Relaxed crystal structures

CaMgSe2 (P4/mmm), relaxed in r2SCAN+rVV10:
{"group": "P4/mmm", "cell": {"a": 4.036, "c": 5.713}, "sites": [["Ca", "1a", 0, 0, 0], ["Mg", "1d", 0.5, 0.5, 0.5], ["Se", "1c", 0.5, 0.5, 0], ["Se", "1b", 0, 0, 0.5]]}

MgCd2Zn2Se5 (I-4m2), relaxed in r2SCAN+rVV10:
{"group": "I-4m2", "cell": {"a": 4.141, "c": 29.673}, "sites": [["Mg", "2a", 0, 0, 0], ["Zn", "4e", 0, 0, 0.4039], ["Cd", "4e", 0, 0, 0.1957], ["Se", "2c", 0, 0.5, 0.25], ["Se", "4f", 0, 0.5, 0.0505], ["Se", "4f", 0, 0.5, 0.6411]]}

MgCdZn3Se5 (R3m), relaxed in r2SCAN+rVV10:
{"group": "R3m", "cell": {"a": 4.082, "c": 50.456}, "sites": [["Mg", "3a", 0, 0, 0], ["Se", "3a", 0, 0, 0.0509], ["Zn", "3a", 0, 0, 0.2032], ["Se", "3a", 0, 0, 0.2516], ["Zn", "3a", 0, 0, 0.3997], ["Se", "3a", 0, 0, 0.4479], ["Zn", "3a", 0, 0, 0.6002], ["Se", "3a", 0, 0, 0.6486], ["Cd", "3a", 0, 0, 0.8025], ["Se", "3a", 0, 0, 0.8546]]}
